Relaxed structures: C2/m CuAl(10-1) on Pm-3m KMgF3(100)

2 cells of CuAl(10-1) on 5 of KMgF3(100), with [010] along [010]; the film is strained by +0.8% and −2.8% in the plane and +0.9% along its normal. The learned potential PET-MAD placed the film on the substrate, for up to three pairs of terminations. DFT then relaxed up to 6 Å on each side of the interface, with the rest of the substrate held and the rest of the film rigid, and the same atoms of each slab alone.

The interface (40 Al, 40 Cu, 75 F, 25 K and 25 Mg atoms), relaxed in r2SCAN+rVV10:
205
Lattice="3.95 0 0 0 19.7499 0 0 0 46.08" pbc="T T F"
F 1.966 0 6.677
F 3.947 1.976 6.677
F 1.966 3.949 6.677
F 3.947 5.926 6.677
F 1.966 7.899 6.677
F 3.947 9.876 6.677
F 1.966 11.85 6.677
F 3.947 13.826 6.677
F 1.966 15.799 6.677
F 3.947 17.776 6.677
Mg 1.971 1.976 6.787
Mg 1.971 5.926 6.787
Mg 1.971 9.876 6.787
Mg 1.971 13.826 6.787
Mg 1.971 17.776 6.787
K 3.947 -0.001 8.671
F 1.974 1.975 8.726
K 3.947 3.949 8.671
F 1.974 5.925 8.726
K 3.947 7.899 8.671
F 1.974 9.875 8.726
K 3.947 11.849 8.671
F 1.974 13.825 8.726
K 3.947 15.799 8.671
F 1.974 17.775 8.726
F 1.971 0.001 10.699
Mg 1.976 1.976 10.707
F 3.948 1.974 10.698
F 1.971 3.95 10.699
Mg 1.976 5.926 10.707
F 3.948 5.925 10.698
F 1.971 7.901 10.699
Mg 1.976 9.876 10.707
F 3.948 9.874 10.698
F 1.971 11.851 10.699
Mg 1.976 13.826 10.707
F 3.948 13.825 10.698
F 1.971 15.8 10.699
Mg 1.976 17.776 10.707
F 3.948 17.774 10.698
K 0 0 12.687
F 1.975 1.975 12.687
K 0 3.95 12.687
F 1.975 5.925 12.687
K 0 7.9 12.687
F 1.975 9.875 12.687
K 0 11.85 12.687
F 1.975 13.825 12.687
K 0 15.8 12.687
F 1.975 17.775 12.687
F 1.975 0 14.662
F 0 1.975 14.662
Mg 1.975 1.975 14.662
F 1.975 3.95 14.662
F 0 5.925 14.662
Mg 1.975 5.925 14.662
F 1.975 7.9 14.662
F 0 9.875 14.662
Mg 1.975 9.875 14.662
F 1.975 11.85 14.662
F 0 13.825 14.662
Mg 1.975 13.825 14.662
F 1.975 15.8 14.662
F 0 17.775 14.662
Mg 1.975 17.775 14.662
K 0 0 16.637
F 1.975 1.975 16.637
K 0 3.95 16.637
F 1.975 5.925 16.637
K 0 7.9 16.637
F 1.975 9.875 16.637
K 0 11.85 16.637
F 1.975 13.825 16.637
K 0 15.8 16.637
F 1.975 17.775 16.637
F 1.975 0 18.612
F 0 1.975 18.612
Mg 1.975 1.975 18.612
F 1.975 3.95 18.612
F 0 5.925 18.612
Mg 1.975 5.925 18.612
F 1.975 7.9 18.612
F 0 9.875 18.612
Mg 1.975 9.875 18.612
F 1.975 11.85 18.612
F 0 13.825 18.612
Mg 1.975 13.825 18.612
F 1.975 15.8 18.612
F 0 17.775 18.612
Mg 1.975 17.775 18.612
F 1.975 13.769 20.531
K 0 15.808 20.531
F 1.975 17.796 20.534
K 0 7.899 20.647
F 1.975 9.827 20.631
K 0 11.866 20.554
K 0 19.731 20.59
F 1.975 2.045 20.655
K 0 3.946 20.674
F 1.975 5.938 20.711
F 0 13.841 22.406
F 1.975 15.783 22.362
F 0 17.73 22.43
F 1.975 11.863 22.502
Mg 1.975 13.868 22.47
Mg 1.975 17.716 22.488
F 1.975 19.702 22.473
Mg 1.975 9.934 22.625
Mg 1.975 1.881 22.672
F 0 1.986 22.711
F 0 9.909 22.697
F 1.976 3.957 22.832
F 0.001 5.974 22.78
Mg 1.976 5.986 22.768
F 1.976 7.97 22.758
K 0.001 12.156 24.335
F 1.976 13.903 24.397
F 1.976 17.592 24.405
K 0.001 15.761 24.518
K 0.001 3.953 24.619
K 0.001 19.234 24.568
F 1.976 1.357 24.715
K 0.001 8.147 24.783
F 1.976 10.195 24.805
F 1.976 6.231 24.924
Al 1.976 1.306 26.577
Al 1.976 10.782 26.63
Cu 1.976 13.499 26.832
Al 1.976 6.164 26.935
Cu 1.976 3.697 27.087
Al 1.976 16.07 27.585
Al 0.001 12.34 27.679
Cu 0.001 0.222 27.839
Al 0.001 2.593 27.814
Cu 0.001 14.762 27.842
Cu 0.001 5.006 27.857
Cu 0.001 7.415 27.924
Cu 0.001 9.977 27.919
Cu 0.001 17.371 28.013
Al 1.976 8.679 28.547
Al 1.976 18.743 28.538
Cu 1.976 1.555 29.09
Cu 1.976 11.297 29.08
Al 1.976 13.857 29.303
Al 1.976 4.147 29.397
Al 0.001 6.018 30.045
Al 0.001 15.823 30.02
Cu 0.001 8.657 30.177
Cu 0.001 18.565 30.193
Al 0.001 1.395 30.505
Al 0.001 11.258 30.497
Cu 1.976 0.065 31.239
Al 1.976 17.419 31.246
Al 1.976 7.553 31.285
Cu 1.976 9.929 31.267
Cu 1.976 2.597 31.403
Cu 1.976 12.461 31.376
Cu 1.976 15.026 31.502
Cu 1.976 5.182 31.553
Al 0.002 3.831 32.171
Al 0.002 13.706 32.171
Cu 0.001 6.47 32.48
Cu 0.001 16.345 32.48
Al 3.949 9.057 32.708
Al 3.949 18.932 32.708
Al 1.977 1.121 33.444
Al 1.977 10.996 33.444
Cu 1.976 3.71 33.672
Cu 1.976 13.585 33.672
Al 1.976 6.348 33.982
Al 1.976 16.223 33.982
Cu 0 5.006 34.617
Cu 0 14.88 34.617
Cu 0.001 7.569 34.742
Cu 0.001 17.444 34.742
Al 0.002 2.63 34.836
Al 0.002 12.505 34.836
Cu 0.002 0.25 34.89
Cu 0.002 10.125 34.89
Al 1.977 8.762 35.58
Al 1.977 18.637 35.58
Cu 1.977 1.519 35.892
Cu 1.977 11.394 35.892
Al 1.975 4.192 36.101
Al 1.975 14.067 36.101
Al 0.001 6.137 36.799
Al 0.001 16.012 36.799
Cu 0.002 8.65 37.029
Cu 0.002 18.526 37.029
Al 0.002 1.384 37.495
Al 0.002 11.259 37.495
Cu 1.976 0.116 38.138
Cu 1.977 2.685 38.105
Cu 1.976 9.991 38.138
Cu 1.977 12.56 38.105
Cu 1.977 5.22 38.292
Cu 1.977 15.095 38.292
Al 1.977 7.618 38.383
Al 1.977 17.493 38.383
Al 0.003 3.939 38.724
Al 0.003 13.814 38.724
Cu 0.002 6.509 39.222
Cu 0.002 16.384 39.222
Al 0.001 9.095 39.464
Al 0.001 18.97 39.464

The strained slab of C2/m CuAl(10-1) alone (40 Al and 40 Cu atoms), relaxed in r2SCAN+rVV10:
80
Lattice="3.95 0 0 0 19.7499 0 0 0 25.92" pbc="T T F"
Al 1.977 1.062 6.498
Al 1.977 10.937 6.498
Cu 1.977 3.657 6.75
Cu 1.977 13.532 6.75
Al 1.977 6.196 7.235
Al 1.977 16.071 7.234
Al 0.002 2.529 7.565
Al 0.002 12.404 7.565
Cu 0.002 4.933 7.716
Cu 0.002 14.807 7.716
Cu 0.002 0.17 7.877
Cu 0.002 7.46 7.894
Cu 0.002 10.045 7.877
Cu 0.002 17.334 7.894
Al 1.977 8.78 8.493
Al 1.977 18.655 8.493
Cu 1.977 1.502 8.969
Cu 1.977 11.377 8.968
Al 1.977 4.027 9.186
Al 1.977 13.902 9.186
Al 0.002 5.942 9.911
Al 0.002 15.817 9.91
Cu 0.002 8.647 10.118
Cu 0.002 18.522 10.118
Al 0.002 1.383 10.392
Al 0.002 11.258 10.392
Cu 1.976 0.047 11.139
Cu 1.976 9.922 11.139
Al 1.977 7.525 11.162
Al 1.977 17.4 11.162
Cu 1.977 2.583 11.271
Cu 1.977 12.458 11.271
Cu 1.977 5.139 11.39
Cu 1.977 15.014 11.39
Al 0.002 3.82 12.055
Al 0.002 13.695 12.055
Cu 0.002 6.458 12.364
Cu 0.002 16.334 12.364
Al 0 9.046 12.592
Al 0 18.921 12.592
Al 1.978 1.109 13.328
Al 1.978 10.985 13.328
Cu 1.977 3.699 13.556
Cu 1.977 13.574 13.556
Al 1.976 6.337 13.867
Al 1.976 16.212 13.867
Cu 0.001 4.994 14.501
Cu 0.001 14.869 14.501
Cu 0.001 7.558 14.626
Cu 0.001 17.433 14.626
Al 0.003 2.619 14.72
Al 0.003 12.494 14.72
Cu 0.003 0.239 14.774
Cu 0.003 10.114 14.774
Al 1.978 8.751 15.464
Al 1.978 18.626 15.464
Cu 1.978 1.507 15.776
Cu 1.978 11.382 15.776
Al 1.976 4.181 15.985
Al 1.976 14.056 15.985
Al 0.002 6.126 16.683
Al 0.002 16.001 16.683
Cu 0.002 8.639 16.913
Cu 0.002 18.514 16.913
Al 0.003 1.373 17.379
Al 0.003 11.248 17.379
Cu 1.977 0.104 18.022
Cu 1.978 2.674 17.989
Cu 1.977 9.979 18.022
Cu 1.978 12.548 17.989
Cu 1.978 5.209 18.176
Cu 1.978 15.084 18.176
Al 1.978 7.606 18.267
Al 1.978 17.481 18.267
Al 0.004 3.928 18.608
Al 0.004 13.803 18.608
Cu 0.003 6.498 19.106
Cu 0.003 16.373 19.106
Al 0.002 9.084 19.348
Al 0.002 18.959 19.348

The interface (40 Al, 40 Cu, 75 F, 25 K and 25 Mg atoms), relaxed in r2SCAN+rVV10:
205
Lattice="3.95 0 0 0 19.7499 0 0 0 46.08" pbc="T T F"
F 1.971 1.975 6.729
F 1.971 5.925 6.729
F 1.971 9.875 6.729
F 1.971 13.825 6.729
F 1.971 17.775 6.729
K 3.949 -0.001 6.804
K 3.949 3.949 6.804
K 3.949 7.899 6.804
K 3.949 11.849 6.804
K 3.949 15.799 6.804
F 1.974 0 8.725
Mg 1.972 1.975 8.708
F 3.948 1.975 8.723
F 1.974 3.95 8.725
Mg 1.972 5.925 8.708
F 3.948 5.925 8.723
F 1.974 7.9 8.725
Mg 1.972 9.875 8.708
F 3.948 9.875 8.723
F 1.974 11.85 8.725
Mg 1.972 13.825 8.708
F 3.948 13.825 8.723
F 1.974 15.8 8.725
Mg 1.972 17.775 8.708
F 3.948 17.775 8.723
F 1.973 1.975 10.701
K 3.947 3.946 10.712
F 1.973 5.925 10.701
K 3.947 7.896 10.712
F 1.973 9.875 10.701
K 3.947 11.846 10.712
F 1.973 13.825 10.701
K 3.947 15.796 10.712
F 1.973 17.775 10.701
K 3.947 19.746 10.712
F 1.975 0 12.687
F 0 1.975 12.687
Mg 1.975 1.975 12.687
F 1.975 3.95 12.687
F 0 5.925 12.687
Mg 1.975 5.925 12.687
F 1.975 7.9 12.687
F 0 9.875 12.687
Mg 1.975 9.875 12.687
F 1.975 11.85 12.687
F 0 13.825 12.687
Mg 1.975 13.825 12.687
F 1.975 15.8 12.687
F 0 17.775 12.687
Mg 1.975 17.775 12.687
K 0 0 14.662
F 1.975 1.975 14.662
K 0 3.95 14.662
F 1.975 5.925 14.662
K 0 7.9 14.662
F 1.975 9.875 14.662
K 0 11.85 14.662
F 1.975 13.825 14.662
K 0 15.8 14.662
F 1.975 17.775 14.662
F 1.975 0 16.637
F 0 1.975 16.637
Mg 1.975 1.975 16.637
F 1.975 3.95 16.637
F 0 5.925 16.637
Mg 1.975 5.925 16.637
F 1.975 7.9 16.637
F 0 9.875 16.637
Mg 1.975 9.875 16.637
F 1.975 11.85 16.637
F 0 13.825 16.637
Mg 1.975 13.825 16.637
F 1.975 15.8 16.637
F 0 17.775 16.637
Mg 1.975 17.775 16.637
K 0 0 18.612
F 1.975 1.975 18.612
K 0 3.95 18.612
F 1.975 5.925 18.612
K 0 7.9 18.612
F 1.975 9.875 18.612
K 0 11.85 18.612
F 1.975 13.825 18.612
K 0 15.8 18.612
F 1.975 17.775 18.612
F 0.001 1.968 20.606
Mg 1.976 1.973 20.589
F 1.976 3.947 20.607
F 0.001 5.924 20.59
Mg 1.976 5.934 20.604
F 1.976 7.904 20.596
F 0.001 9.868 20.64
Mg 1.976 9.868 20.626
F 1.976 11.837 20.59
F 0.001 13.825 20.551
Mg 1.976 13.824 20.573
F 1.976 15.809 20.573
F 0.001 17.781 20.618
Mg 1.976 17.766 20.606
F 1.976 19.741 20.586
K 0.002 11.902 22.544
F 1.976 13.838 22.513
K 0.002 19.705 22.535
F 1.977 1.903 22.573
K 0.001 4.018 22.567
F 1.976 5.964 22.588
K 0.002 7.857 22.62
K 0.001 15.77 22.552
F 1.976 17.783 22.629
F 1.976 9.842 22.661
F 1.977 3.878 24.34
F 1.977 11.871 24.352
F 0.002 13.883 24.404
F 1.977 15.822 24.362
F 1.978 19.665 24.43
Mg 1.978 1.927 24.513
F 0.002 5.936 24.522
Mg 1.977 13.861 24.512
Mg 1.977 5.903 24.636
F 1.977 7.969 24.563
Mg 1.978 9.908 24.665
Mg 1.978 17.733 24.669
F 0.003 1.698 24.759
F 0.003 10.272 25.026
F 0.003 17.506 25.114
Al 0.003 11.367 26.625
Al 0.003 1.64 26.684
Cu 0.004 14.079 26.798
Cu 0.004 4.262 26.89
Al 0.003 16.73 26.984
Al 0.004 6.785 27.41
Al 1.979 12.957 27.633
Al 1.979 3.105 27.667
Cu 1.979 15.409 27.685
Cu 1.978 0.716 27.847
Cu 1.979 5.525 27.772
Cu 1.979 8.063 27.943
Cu 1.978 10.584 27.9
Cu 1.978 17.883 27.898
Al 0.003 19.182 28.511
Al 0.004 9.344 28.625
Cu 0.004 11.966 29.016
Cu 0.004 2.053 29.067
Al 0.004 14.536 29.197
Al 0.004 4.622 29.291
Al 1.979 16.397 29.937
Al 1.979 6.54 29.97
Cu 1.979 19.074 30.131
Cu 1.979 9.212 30.192
Al 1.979 11.823 30.435
Al 1.979 1.933 30.466
Cu 0.004 0.599 31.199
Al 0.004 8.099 31.243
Cu 0.004 10.496 31.197
Al 0.004 17.961 31.202
Cu 0.004 3.15 31.326
Cu 0.004 13.034 31.303
Cu 0.004 15.584 31.42
Cu 0.004 5.719 31.467
Al 1.98 4.384 32.11
Al 1.98 14.259 32.11
Cu 1.979 7.023 32.418
Cu 1.979 16.898 32.418
Al 1.977 9.61 32.646
Al 1.977 19.485 32.646
Al 0.005 1.674 33.382
Al 0.005 11.549 33.382
Cu 0.004 4.263 33.61
Cu 0.004 14.138 33.61
Al 0.004 6.902 33.921
Al 0.004 16.777 33.921
Cu 1.978 5.559 34.556
Cu 1.978 15.434 34.556
Cu 1.979 8.123 34.681
Cu 1.979 17.998 34.681
Cu 1.98 0.803 34.828
Al 1.98 3.184 34.775
Cu 1.98 10.678 34.828
Al 1.98 13.059 34.775
Al 0.005 9.316 35.518
Al 0.005 19.191 35.518
Cu 0.005 2.072 35.831
Cu 0.005 11.947 35.831
Al 0.003 4.746 36.04
Al 0.003 14.621 36.04
Al 1.979 6.691 36.738
Al 1.979 16.566 36.738
Cu 1.98 9.204 36.968
Cu 1.98 19.079 36.968
Al 1.98 1.938 37.434
Al 1.98 11.813 37.434
Cu 0.005 3.238 38.043
Cu 0.005 13.113 38.043
Cu 0.004 0.669 38.077
Cu 0.004 10.544 38.077
Cu 0.005 5.773 38.23
Cu 0.005 15.648 38.23
Al 0.005 8.171 38.321
Al 0.005 18.046 38.321
Al 1.981 4.492 38.663
Al 1.981 14.367 38.663
Cu 1.98 7.062 39.161
Cu 1.98 16.937 39.161
Al 1.979 9.649 39.403
Al 1.979 19.523 39.403

The interface (40 Al, 40 Cu, 75 F, 25 K and 25 Mg atoms), relaxed in r2SCAN+rVV10:
205
Lattice="3.95 0 0 0 19.7499 0 0 0 46.08" pbc="T T F"
F 1.971 1.975 6.598
F 1.971 5.925 6.598
F 1.971 9.875 6.598
F 1.971 13.825 6.598
F 1.971 17.775 6.598
K 3.949 -0.001 6.673
K 3.949 3.949 6.673
K 3.949 7.899 6.673
K 3.949 11.849 6.673
K 3.949 15.799 6.673
F 1.974 0 8.594
Mg 1.972 1.975 8.577
F 3.948 1.975 8.592
F 1.974 3.95 8.594
Mg 1.972 5.925 8.577
F 3.948 5.925 8.592
F 1.974 7.9 8.594
Mg 1.972 9.875 8.577
F 3.948 9.875 8.592
F 1.974 11.85 8.594
Mg 1.972 13.825 8.577
F 3.948 13.825 8.592
F 1.974 15.8 8.594
Mg 1.972 17.775 8.577
F 3.948 17.775 8.592
F 1.973 1.975 10.57
K 3.947 3.946 10.582
F 1.973 5.925 10.57
K 3.947 7.896 10.582
F 1.973 9.875 10.57
K 3.947 11.846 10.582
F 1.973 13.825 10.57
K 3.947 15.796 10.582
F 1.973 17.775 10.57
K 3.947 19.746 10.582
F 1.975 0 12.556
F 0 1.975 12.556
Mg 1.975 1.975 12.556
F 1.975 3.95 12.556
F 0 5.925 12.556
Mg 1.975 5.925 12.556
F 1.975 7.9 12.556
F 0 9.875 12.556
Mg 1.975 9.875 12.556
F 1.975 11.85 12.556
F 0 13.825 12.556
Mg 1.975 13.825 12.556
F 1.975 15.8 12.556
F 0 17.775 12.556
Mg 1.975 17.775 12.556
K 0 0 14.531
F 1.975 1.975 14.531
K 0 3.95 14.531
F 1.975 5.925 14.531
K 0 7.9 14.531
F 1.975 9.875 14.531
K 0 11.85 14.531
F 1.975 13.825 14.531
K 0 15.8 14.531
F 1.975 17.775 14.531
F 1.975 0 16.506
F 0 1.975 16.506
Mg 1.975 1.975 16.506
F 1.975 3.95 16.506
F 0 5.925 16.506
Mg 1.975 5.925 16.506
F 1.975 7.9 16.506
F 0 9.875 16.506
Mg 1.975 9.875 16.506
F 1.975 11.85 16.506
F 0 13.825 16.506
Mg 1.975 13.825 16.506
F 1.975 15.8 16.506
F 0 17.775 16.506
Mg 1.975 17.775 16.506
K 0 0 18.481
F 1.975 1.975 18.481
K 0 3.95 18.481
F 1.975 5.925 18.481
K 0 7.9 18.481
F 1.975 9.875 18.481
K 0 11.85 18.481
F 1.975 13.825 18.481
K 0 15.8 18.481
F 1.975 17.775 18.481
F 1.975 0 20.426
F 0 1.984 20.448
Mg 1.975 1.958 20.448
F 1.975 11.842 20.442
F 1.975 3.954 20.457
F 0 5.938 20.464
Mg 1.975 5.932 20.454
F 1.975 7.914 20.476
F 0 9.869 20.482
Mg 1.975 9.885 20.472
F 0 13.817 20.481
Mg 1.975 13.816 20.48
F 1.975 15.791 20.502
F 0 17.767 20.455
Mg 1.975 17.784 20.47
F 1.975 1.929 22.416
K 0.001 3.909 22.367
F 1.976 5.957 22.433
K 0.001 7.944 22.438
K 0.001 15.86 22.441
F 1.976 17.857 22.444
F 1.976 9.954 22.491
K 0.001 11.803 22.457
F 1.976 13.68 22.48
K 0.001 19.734 22.508
F 1.976 3.99 24.14
F 1.976 15.84 24.211
F 1.976 7.824 24.283
F 0.001 13.673 24.315
F 1.976 0.054 24.45
Mg 1.976 2.007 24.38
Mg 1.976 5.896 24.388
F 0.001 9.834 24.408
Mg 1.976 13.94 24.436
F 0.001 17.755 24.445
F 0.001 2.138 24.461
Mg 1.976 9.731 24.496
Mg 1.976 17.826 24.465
F 0.001 5.986 24.752
F 1.976 11.728 24.97
Cu 0.001 3.285 26.496
Cu 0.001 13.401 26.566
Al 0.001 5.929 26.709
Al 1.976 12.008 26.882
Al 0.001 15.876 26.935
Cu 1.976 4.657 27.326
Cu 1.976 14.512 27.349
Al 1.976 2.277 27.504
Cu 1.976 7.139 27.478
Cu 1.976 17.073 27.55
Cu 1.976 9.714 27.696
Cu 1.976 19.615 27.678
Al 0.001 8.432 28.074
Cu 0.001 11.12 28.202
Al 0.001 18.356 28.171
Cu 0.001 1.188 28.458
Al 0.001 3.759 28.835
Al 0.001 13.572 28.878
Al 1.976 5.659 29.529
Al 1.976 15.506 29.536
Cu 1.976 8.272 29.74
Cu 1.976 18.156 29.777
Al 1.976 11.033 29.851
Al 1.976 1.077 30.023
Cu 0.001 9.647 30.631
Al 0.001 7.221 30.749
Cu 0.001 19.492 30.713
Cu 0.001 12.119 30.844
Al 0.001 17.075 30.763
Cu 0.001 2.268 30.871
Cu 0.001 4.843 31.012
Cu 0.002 14.706 31.039
Al 1.976 3.507 31.628
Al 1.976 13.348 31.607
Cu 1.977 6.155 31.956
Cu 1.977 16.03 31.956
Al 1.975 8.742 32.184
Al 1.975 18.617 32.184
Al 0.002 0.806 32.92
Al 0.002 10.681 32.92
Cu 0.002 3.395 33.148
Cu 0.002 13.27 33.148
Al 0.001 6.033 33.459
Al 0.001 15.908 33.459
Cu 1.976 4.68 34.172
Cu 1.976 7.239 34.235
Cu 1.976 14.555 34.172
Cu 1.976 17.114 34.235
Al 1.977 2.315 34.272
Al 1.977 12.191 34.272
Cu 1.977 9.803 34.387
Cu 1.977 19.678 34.387
Al 0.002 8.419 35.054
Al 0.002 18.294 35.054
Cu 0.002 1.257 35.334
Cu 0.002 11.132 35.334
Al 0 3.862 35.614
Al 0 13.737 35.614
Al 1.976 5.794 36.326
Al 1.976 15.669 36.326
Cu 1.976 8.306 36.552
Cu 1.976 18.181 36.552
Al 1.977 1.117 36.917
Al 1.977 10.992 36.917
Cu 0.001 9.621 37.36
Cu 0.001 19.496 37.36
Cu 0.003 2.376 37.668
Cu 0.003 12.251 37.668
Cu 0.003 4.907 37.801
Cu 0.003 14.782 37.801
Al 0.002 7.31 37.923
Al 0.002 17.185 37.923
Al 1.978 3.607 38.365
Al 1.978 13.482 38.365
Cu 1.977 6.213 38.744
Cu 1.977 16.088 38.744
Al 1.981 8.846 39.058
Al 1.981 18.721 39.058
Al 0.015 0.831 39.548
Al 0.015 10.706 39.548

The strained slab of C2/m CuAl(10-1) alone (40 Al and 40 Cu atoms), relaxed in r2SCAN+rVV10:
80
Lattice="3.95 0 0 0 19.7499 0 0 0 26.88" pbc="T T F"
Cu 0.001 3.432 6.913
Cu 0.001 13.307 6.913
Al 0.001 5.941 7.324
Al 0.001 15.816 7.324
Al 1.976 2.225 7.65
Al 1.976 12.1 7.65
Cu 1.976 4.641 7.758
Cu 1.976 14.516 7.759
Cu 1.976 7.16 7.96
Cu 1.976 17.035 7.96
Cu 1.976 9.72 8.144
Cu 1.976 19.595 8.143
Al 0.001 8.447 8.587
Al 0.001 18.322 8.587
Cu 0.001 1.197 8.779
Cu 0.001 11.072 8.779
Al 0.001 3.691 9.275
Al 0.001 13.566 9.275
Al 1.976 5.633 9.957
Al 1.976 15.508 9.957
Cu 1.976 8.266 10.201
Cu 1.976 18.141 10.201
Al 1.976 1.111 10.361
Al 1.976 10.986 10.361
Cu 0.001 9.621 11.115
Cu 0.001 19.496 11.116
Al 0.001 7.197 11.197
Al 0.001 17.072 11.197
Cu 0.001 2.245 11.296
Cu 0.001 12.12 11.296
Cu 0.001 4.819 11.442
Cu 0.001 14.694 11.442
Al 1.976 3.482 12.05
Al 1.976 13.357 12.05
Cu 1.977 6.14 12.388
Cu 1.977 16.015 12.388
Al 1.975 8.727 12.616
Al 1.975 18.602 12.616
Al 0.002 0.791 13.352
Al 0.002 10.666 13.352
Cu 0.002 3.38 13.58
Cu 0.002 13.255 13.58
Al 0.001 6.019 13.891
Al 0.001 15.894 13.891
Cu 1.976 4.666 14.604
Cu 1.976 14.541 14.604
Al 1.977 2.301 14.704
Cu 1.976 7.225 14.667
Al 1.977 12.176 14.704
Cu 1.976 17.1 14.667
Cu 1.977 9.789 14.819
Cu 1.977 19.664 14.819
Al 0.002 8.405 15.486
Al 0.002 18.28 15.486
Cu 0.002 1.243 15.766
Cu 0.002 11.118 15.766
Al 0 3.847 16.046
Al 0 13.722 16.046
Al 1.976 5.779 16.759
Al 1.976 15.654 16.759
Cu 1.976 8.292 16.984
Cu 1.976 18.167 16.984
Al 1.977 1.103 17.349
Al 1.977 10.978 17.349
Cu 0.001 9.607 17.792
Cu 0.001 19.482 17.792
Cu 0.003 2.362 18.1
Cu 0.003 12.237 18.1
Cu 0.003 4.893 18.233
Cu 0.003 14.768 18.233
Al 0.001 7.295 18.355
Al 0.001 17.17 18.355
Al 1.978 3.593 18.797
Al 1.978 13.468 18.797
Cu 1.977 6.198 19.176
Cu 1.977 16.073 19.176
Al 1.98 8.832 19.49
Al 1.98 18.707 19.49
Al 0.015 0.817 19.98
Al 0.015 10.692 19.98
